Relaxed structures from a DFT study of these cases:
- Ru (P63/mmc)
- pseudomorphic Ru on V(100)

They can include metastable forms and reference structures, such as a clean host or a free molecule. Learned potentials proposed many of the starting structures, and made any amorphous part.

Whole layers (RuV10, net moment 0.3 μB), relaxed in r2SCAN+rVV10 with the first 2 atoms held:
11
Lattice="2.9752 0 0 0 2.9752 0 0 0 35.4" pbc="T T F"
V 0 0 2
V 1.488 1.488 3.488
V 0 0 4.962
V 1.488 1.488 6.48
V 0 0 7.95
V 1.488 1.488 9.431
V 0.001 0 10.94
V 1.49 1.488 12.424
V 0.003 0 13.837
V 1.49 1.488 15.42
Ru 0.003 0 16.679

Whole layers (RuV10), relaxed in PBEsol with the first 2 atoms held:
11
Lattice="2.9587 0 0 0 2.9587 0 0 0 35.2035" pbc="T T F"
V 0 0 1.989
V 1.479 1.479 3.468
V 2.958 0 4.903
V 1.479 1.479 6.427
V 0 0 7.888
V 1.481 1.479 9.359
V 0.003 0 10.861
V 1.482 1.479 12.335
V 0.001 0 13.75
V 1.481 1.479 15.32
Ru 0.001 0 16.584

Whole layers (RuV10), relaxed in rev-vdW-DF2 with the first 2 atoms held:
11
Lattice="2.976 0 0 0 2.976 0 0 0 35.4096" pbc="T T F"
V 0 0 2
V 1.488 1.488 3.489
V 0 0 4.933
V 1.488 1.488 6.466
V 0.001 0 7.936
V 1.49 1.488 9.415
V 0.003 0 10.925
V 1.491 1.488 12.409
V 0.002 0 13.831
V 1.49 1.488 15.41
Ru 0.002 0 16.686

Whole layers (RuV10, net moment 0.4 μB), relaxed in RPBE with the first 2 atoms held:
11
Lattice="3.0213 0 0 0 3.0213 0 0 0 35.9483" pbc="T T F"
V 0 0 2.031
V 1.511 1.511 3.542
V 0 0 5.016
V 1.511 1.511 6.564
V 0.001 0 8.057
V 1.512 1.511 9.56
V 0.001 0 11.091
V 1.512 1.511 12.6
V 0.001 0 14.035
V 1.511 1.511 15.64
Ru 0.001 0 16.915

Whole layers (Ru2V10, net moment 2.1 μB), relaxed in r2SCAN+rVV10 with the first 2 atoms held:
12
Lattice="2.9752 0 0 0 2.9752 0 0 0 35.4" pbc="T T F"
V 0 0 2
V 1.488 1.488 3.488
V 0.004 0 4.964
V 1.499 1.488 6.479
V 0.018 0 7.948
V 1.513 1.488 9.437
V 0.03 0 10.926
V 1.52 1.488 12.412
V 0.033 0 13.902
V 1.52 1.488 15.363
Ru 0.032 0 16.812
Ru 1.519 1.488 18.394

Whole layers (Ru2V10, net moment 0.6 μB), relaxed in PBEsol with the first 2 atoms held:
12
Lattice="2.9587 0 0 0 2.9587 0 0 0 35.2035" pbc="T T F"
V 0 0 1.989
V 1.479 1.479 3.468
V 0.002 0 4.905
V 1.487 1.479 6.427
V 0.016 0 7.888
V 1.502 1.479 9.368
V 0.027 0 10.849
V 1.508 1.479 12.327
V 0.029 0 13.819
V 1.509 1.479 15.231
Ru 0.029 0 16.723
Ru 1.508 1.479 18.209

Whole layers (Ru2V10, net moment 0.6 μB), relaxed in rev-vdW-DF2 with the first 2 atoms held:
12
Lattice="2.976 0 0 0 2.976 0 0 0 35.4096" pbc="T T F"
V 0 0 2
V 1.488 1.488 3.489
V 0 0 4.935
V 1.487 1.488 6.466
V 2.973 0 7.935
V 1.483 1.488 9.425
V 2.971 0 10.914
V 1.482 1.488 12.399
V 2.97 0 13.9
V 1.482 1.488 15.323
Ru 2.97 0 16.821
Ru 1.481 1.488 18.336

Whole layers (Ru2V10, net moment 1.3 μB), relaxed in RPBE with the first 2 atoms held:
12
Lattice="3.0213 0 0 0 3.0213 0 0 0 35.9483" pbc="T T F"
V 0 0 2.031
V 1.511 1.511 3.542
V 3.021 0 5.018
V 1.508 1.511 6.564
V 3.018 0.001 8.057
V 1.506 1.512 9.57
V 3.016 0.001 11.083
V 1.505 1.512 12.591
V 3.015 0.001 14.107
V 1.505 1.512 15.559
Ru 3.015 0.001 17.062
Ru 1.505 1.512 18.575

Whole layers (Ru3V10, net moment 2.1 μB), relaxed in r2SCAN+rVV10 with the first 2 atoms held:
13
Lattice="2.9752 0 0 0 2.9752 0 0 0 35.4" pbc="T T F"
V 0 0 2
V 1.488 1.488 3.488
V 0.006 0 4.961
V 1.504 1.488 6.48
V 0.028 0 7.951
V 1.526 1.488 9.43
V 0.046 0 10.935
V 1.538 1.488 12.418
V 0.053 0 13.859
V 1.541 1.488 15.401
Ru 0.053 0 16.747
Ru 1.54 1.488 18.627
Ru 0.052 0 20.023

Whole layers (Ru3V10, net moment 0.9 μB), relaxed in PBEsol with the first 2 atoms held:
13
Lattice="2.9587 0 0 0 2.9587 0 0 0 35.2035" pbc="T T F"
V 0 0 1.989
V 1.479 1.479 3.468
V 0 2.958 4.902
V 1.48 1.478 6.427
V 0.002 2.957 7.888
V 1.482 1.476 9.359
V 0.001 2.955 10.855
V 1.479 1.475 12.331
V 2.956 2.954 13.774
V 1.476 1.475 15.299
Ru 2.955 2.954 16.652
Ru 1.475 1.475 18.538
Ru 2.955 2.955 19.94

Whole layers (Ru3V10, net moment 0.9 μB), relaxed in rev-vdW-DF2 with the first 2 atoms held:
13
Lattice="2.976 0 0 0 2.976 0 0 0 35.4096" pbc="T T F"
V 0 0 2.001
V 1.488 1.488 3.489
V 2.976 0 4.932
V 1.486 1.488 6.466
V 2.971 0 7.936
V 1.479 1.488 9.415
V 2.963 0 10.919
V 1.472 1.488 12.404
V 2.958 0 13.853
V 1.47 1.488 15.389
Ru 2.958 0 16.748
Ru 1.469 1.488 18.66
Ru 2.957 0 20.079

Whole layers (Ru3V10, net moment 1.6 μB), relaxed in RPBE with the first 2 atoms held:
13
Lattice="3.0213 0 0 0 3.0213 0 0 0 35.9483" pbc="T T F"
V 0 0 2.031
V 1.511 1.511 3.542
V 0 0 5.015
V 1.511 1.511 6.564
V 0.001 0 8.057
V 1.515 1.511 9.56
V 0.006 0 11.087
V 1.518 1.511 12.593
V 0.008 0 14.058
V 1.519 1.51 15.625
Ru 0.01 0 16.981
Ru 1.521 1.511 18.916
Ru 0.011 0 20.312

Whole layers (RuV10, net moment 2.1 μB), relaxed in r2SCAN+rVV10 with the first 2 atoms held:
11
Lattice="2.9752 0 0 0 2.9752 0 0 0 35.4" pbc="T T F"
V 0 0 2
V 1.488 1.488 3.488
V 0 0 4.962
V 1.488 1.488 6.483
V 0.001 0 7.948
V 1.49 1.488 9.43
V 0.003 0 10.941
V 1.491 1.488 12.404
V 0.004 0 13.874
Ru 1.492 1.488 15.402
V 0.004 0 16.877

Whole layers (RuV10, net moment 1.7 μB), relaxed in PBEsol with the first 2 atoms held:
11
Lattice="2.9587 0 0 0 2.9587 0 0 0 35.2035" pbc="T T F"
V 0 0 1.989
V 1.479 1.479 3.468
V 2.958 0 4.902
V 1.478 1.479 6.428
V 2.957 0 7.885
V 1.478 1.479 9.355
V 2.957 0 10.865
V 1.477 1.479 12.317
V 2.956 0 13.755
Ru 1.477 1.479 15.324
V 2.957 0 16.727

Whole layers (RuV10, net moment 1.8 μB), relaxed in rev-vdW-DF2 with the first 2 atoms held:
11
Lattice="2.976 0 0 0 2.976 0 0 0 35.4096" pbc="T T F"
V 0 0 2
V 1.488 1.488 3.489
V 0.001 0 4.933
V 1.49 1.488 6.467
V 0.003 0 7.933
V 1.493 1.488 9.411
V 0.005 0 10.929
V 1.494 1.488 12.391
V 0.006 0 13.837
Ru 1.494 1.488 15.415
V 0.006 0 16.835

Whole layers (RuV10, net moment 1.4 μB), relaxed in RPBE with the first 2 atoms held:
11
Lattice="3.0213 0 0 0 3.0213 0 0 0 35.9483" pbc="T T F"
V 0 0 2.031
V 1.511 1.511 3.542
V 0.002 0 5.016
V 1.516 1.511 6.565
V 0.011 0 8.055
V 1.527 1.511 9.558
V 0.019 0.001 11.096
V 1.531 1.512 12.579
V 0.021 0.001 14.052
Ru 1.532 1.512 15.635
V 0.021 0.001 17.072
